Relaxed structures: Fd-3m LuRh2(100) on P63mc AlN(11-20)

1 cell of LuRh2(100) on 1 of AlN(11-20), with [01-1] along [0001]; the film is strained by +2.8% and −4.9% in the plane and +1.6% along its normal. The learned potential PET-MAD placed the film on the substrate, for up to three pairs of terminations. DFT then relaxed up to 6 Å on each side of the interface, with the rest of the substrate held and the rest of the film rigid, and the same atoms of each slab alone.

The interface (24 Al, 7 Lu, 24 N and 14 Rh atoms), relaxed in r2SCAN+rVV10:
69
Lattice="4.9718 0 0 0 5.3721 0 0 0 44.8" pbc="T T F"
N 3.107 0.896 7.082
N 0.623 4.478 7.083
Al 4.869 0.734 7.254
Al 2.385 4.64 7.251
N 0.591 1.79 8.603
Al 2.488 1.804 8.566
Al 0.001 3.568 8.565
N 3.077 3.582 8.601
N 3.063 0.905 10.159
Al 4.963 0.891 10.178
N 0.577 4.468 10.158
Al 2.478 4.482 10.177
N 0.582 1.79 11.711
Al 2.478 1.794 11.713
N 3.068 3.582 11.71
Al 4.963 3.579 11.713
N 3.066 0.895 13.259
Al 4.963 0.895 13.259
N 0.58 4.477 13.259
Al 2.478 4.477 13.259
N 0.58 1.791 14.81
Al 2.478 1.791 14.81
N 3.066 3.581 14.81
Al 4.963 3.581 14.81
N 3.066 0.895 16.361
Al 4.963 0.895 16.361
N 0.58 4.477 16.361
Al 2.478 4.477 16.361
N 0.58 1.791 17.912
Al 2.478 1.791 17.912
N 3.066 3.581 17.912
Al 4.963 3.581 17.912
N 3.06 0.902 19.473
Al 4.958 0.897 19.463
N 0.575 4.479 19.46
Al 2.471 4.482 19.457
N 0.569 1.794 21.017
Al 2.466 1.805 21.023
N 3.058 3.593 21.006
Al 4.951 3.582 21.008
N 0.581 4.487 22.548
N 3.057 0.915 22.594
Al 4.945 0.897 22.57
Al 2.467 4.5 22.55
N 0.606 1.864 24.066
Al 2.479 1.863 24.133
N 3.08 3.608 24.062
Al 4.954 3.619 24.134
Rh 0.391 0.359 25.426
Lu 2.75 4.562 25.983
Rh 3.396 1.941 26.642
Rh 0.833 2.769 27.044
Lu 0.122 5.329 28.054
Rh 2.59 3.845 28.812
Rh 2.442 1.194 28.871
Lu 0.011 2.615 29.729
Rh 1.318 5.141 30.733
Rh 3.807 5.28 30.686
Lu 2.531 2.508 31.673
Rh 0.042 1.162 32.582
Rh 0.046 3.85 32.583
Lu 2.491 5.193 33.498
Rh 1.292 2.503 34.489
Rh 3.77 2.505 34.481
Lu 4.94 5.187 35.308
Rh 2.508 1.104 36.322
Rh 2.51 3.895 36.327
Lu 0.014 2.499 37.184
Rh 0.546 5.185 37.756

The strained slab of Fd-3m LuRh2(100) alone (7 Lu and 14 Rh atoms), relaxed in r2SCAN+rVV10:
21
Lattice="4.9718 0 0 0 5.3721 0 0 0 25.6" pbc="T T F"
Rh 4.88 0.645 6.71
Lu 2.393 5.072 7.227
Rh 1.129 2.51 8.152
Rh 3.663 2.511 8.151
Lu 4.878 5.124 9.145
Rh 2.395 1.172 9.98
Rh 2.393 3.866 10.001
Lu 4.883 2.484 10.863
Rh 1.139 5.223 11.871
Rh 3.638 5.218 11.885
Lu 2.401 2.533 12.842
Rh 4.883 1.188 13.751
Rh 4.887 3.876 13.752
Lu 2.361 5.218 14.667
Rh 3.64 2.53 15.65
Rh 1.161 2.529 15.658
Lu 4.81 5.213 16.477
Rh 2.378 1.129 17.49
Rh 2.38 3.921 17.495
Lu 4.856 2.524 18.352
Rh 0.416 5.21 18.925

The interface (24 Al, 7 Lu, 24 N and 14 Rh atoms), relaxed in r2SCAN+rVV10:
69
Lattice="4.9718 0 0 0 5.3721 0 0 0 44.8" pbc="T T F"
N 3.107 0.896 7.198
N 0.623 4.478 7.199
Al 4.869 0.734 7.369
Al 2.385 4.64 7.366
N 0.591 1.79 8.718
Al 2.488 1.804 8.681
Al 0.001 3.568 8.68
N 3.077 3.582 8.717
N 3.063 0.905 10.274
Al 4.963 0.891 10.293
N 0.577 4.468 10.273
Al 2.478 4.482 10.292
N 0.582 1.79 11.826
Al 2.478 1.794 11.828
N 3.068 3.582 11.825
Al 4.963 3.579 11.828
N 3.066 0.895 13.375
Al 4.963 0.895 13.375
N 0.58 4.477 13.375
Al 2.478 4.477 13.375
N 0.58 1.791 14.925
Al 2.478 1.791 14.925
N 3.066 3.581 14.925
Al 4.963 3.581 14.925
N 3.066 0.895 16.476
Al 4.963 0.895 16.476
N 0.58 4.477 16.476
Al 2.478 4.477 16.476
N 0.58 1.791 18.027
Al 2.478 1.791 18.027
N 3.066 3.581 18.027
Al 4.963 3.581 18.027
N 3.067 0.898 19.589
Al 4.966 0.901 19.589
N 0.586 4.485 19.561
Al 2.482 4.478 19.577
N 3.08 3.576 21.123
Al 4.97 3.584 21.089
N 0.582 1.798 21.155
Al 2.482 1.787 21.151
N 0.628 4.519 22.594
N 3.071 0.878 22.709
Al 4.961 0.924 22.737
Al 2.509 4.457 22.692
Al 0.036 3.617 24.063
N 3.152 3.441 24.17
Al 2.44 1.699 24.32
N 0.571 1.835 24.314
Rh 3.225 4.956 25.634
Rh 0.717 0 25.803
Lu 4.617 2.419 26.545
Rh 2.224 1.208 27.515
Rh 1.972 3.881 27.569
Lu 4.536 5.155 28.39
Rh 0.819 2.437 29.386
Rh 3.306 2.574 29.422
Lu 2.067 5.189 30.344
Rh 4.572 1.155 31.27
Rh 4.568 3.839 31.269
Lu 2.083 2.5 32.179
Rh 0.847 5.189 33.148
Rh 3.322 5.182 33.15
Lu 4.57 2.499 34.089
Rh 2.086 1.168 35.067
Rh 2.081 3.826 35.066
Lu 4.567 5.184 35.742
Rh 0.799 2.488 36.91
Rh 3.372 2.506 36.905
Lu 2.081 5.174 37.634

The strained slab of Fd-3m LuRh2(100) alone (7 Lu and 14 Rh atoms), relaxed in r2SCAN+rVV10:
21
Lattice="4.9718 0 0 0 5.3721 0 0 0 25.6" pbc="T T F"
Rh 0.798 5.214 6.886
Rh 3.317 5.214 6.885
Lu 4.541 2.528 7.591
Rh 2.056 1.184 8.691
Rh 2.057 3.872 8.691
Lu 4.542 5.214 9.452
Rh 0.782 2.528 10.477
Rh 3.331 2.528 10.478
Lu 2.056 5.216 11.432
Rh 4.544 1.186 12.38
Rh 4.54 3.87 12.378
Lu 2.055 2.531 13.289
Rh 0.82 5.22 14.258
Rh 3.294 5.212 14.259
Lu 4.542 2.53 15.198
Rh 2.059 1.199 16.176
Rh 2.053 3.857 16.175
Lu 4.54 5.215 16.852
Rh 0.772 2.519 18.02
Rh 3.344 2.537 18.015
Lu 2.054 5.204 18.744

The interface (24 Al, 7 Lu, 24 N and 14 Rh atoms), relaxed in r2SCAN+rVV10:
69
Lattice="4.9718 0 0 0 5.3721 0 0 0 44.8" pbc="T T F"
N 3.107 0.896 7.128
N 0.623 4.478 7.129
Al 4.869 0.734 7.299
Al 2.385 4.64 7.296
N 0.591 1.79 8.648
Al 2.488 1.804 8.611
Al 0.001 3.568 8.61
N 3.077 3.582 8.646
N 3.063 0.905 10.204
Al 4.963 0.891 10.223
N 0.577 4.468 10.203
Al 2.478 4.482 10.222
N 0.582 1.79 11.756
Al 2.478 1.794 11.758
N 3.068 3.582 11.755
Al 4.963 3.579 11.758
N 3.066 0.895 13.305
Al 4.963 0.895 13.305
N 0.58 4.477 13.305
Al 2.478 4.477 13.305
N 0.58 1.791 14.855
Al 2.478 1.791 14.855
N 3.066 3.581 14.855
Al 4.963 3.581 14.855
N 3.066 0.895 16.406
Al 4.963 0.895 16.406
N 0.58 4.477 16.406
Al 2.478 4.477 16.406
N 0.58 1.791 17.957
Al 2.478 1.791 17.957
N 3.066 3.581 17.957
Al 4.963 3.581 17.957
N 3.066 0.897 19.516
Al 4.962 0.89 19.495
N 0.579 4.472 19.512
Al 2.477 4.476 19.517
N 0.583 1.783 21.033
Al 2.478 1.8 21.069
N 3.065 3.592 21.077
Al 4.962 3.57 21.062
N 3.076 0.902 22.639
Al 4.961 0.867 22.554
N 0.593 4.465 22.619
Al 2.482 4.494 22.656
N 0.609 1.747 24.047
Al 2.439 1.87 24.149
Al 0.006 3.502 24.136
N 3.13 3.575 24.119
Lu 4.838 0.821 25.827
Rh 3.414 3.276 26.362
Rh 1.039 3.773 26.475
Lu 2.31 0.84 27.703
Rh 4.805 2.191 28.347
Rh 4.64 4.821 28.415
Lu 2.251 3.523 29.36
Rh 1.029 0.785 30.264
Rh 3.511 0.957 30.289
Lu 4.744 3.564 31.255
Rh 2.255 2.219 32.163
Rh 2.259 4.907 32.165
Lu 4.743 0.878 33.092
Rh 3.495 3.557 34.039
Rh 1.035 3.568 34.052
Lu 2.257 0.876 35.055
Rh 4.744 2.217 35.872
Rh 4.739 4.904 35.876
Lu 2.26 3.562 36.95
Rh 1.035 0.872 37.679
Rh 3.491 0.877 37.688

The strained slab of Fd-3m LuRh2(100) alone (7 Lu and 14 Rh atoms), relaxed in r2SCAN+rVV10:
21
Lattice="4.9718 0 0 0 5.3721 0 0 0 25.6" pbc="T T F"
Lu 4.604 0.847 6.856
Rh 0.923 3.543 7.597
Rh 3.314 3.539 7.596
Lu 2.118 0.855 8.747
Rh 4.606 2.2 9.424
Rh 4.603 4.879 9.426
Lu 2.119 3.541 10.378
Rh 0.881 0.852 11.338
Rh 3.357 0.858 11.339
Lu 4.606 3.543 12.31
Rh 2.117 2.197 13.218
Rh 2.121 4.885 13.22
Lu 4.605 0.856 14.147
Rh 0.897 3.546 15.107
Rh 3.357 3.536 15.094
Lu 2.12 0.855 16.11
Rh 4.606 2.195 16.927
Rh 4.601 4.883 16.931
Lu 2.122 3.54 18.005
Rh 0.897 0.851 18.733
Rh 3.353 0.856 18.742
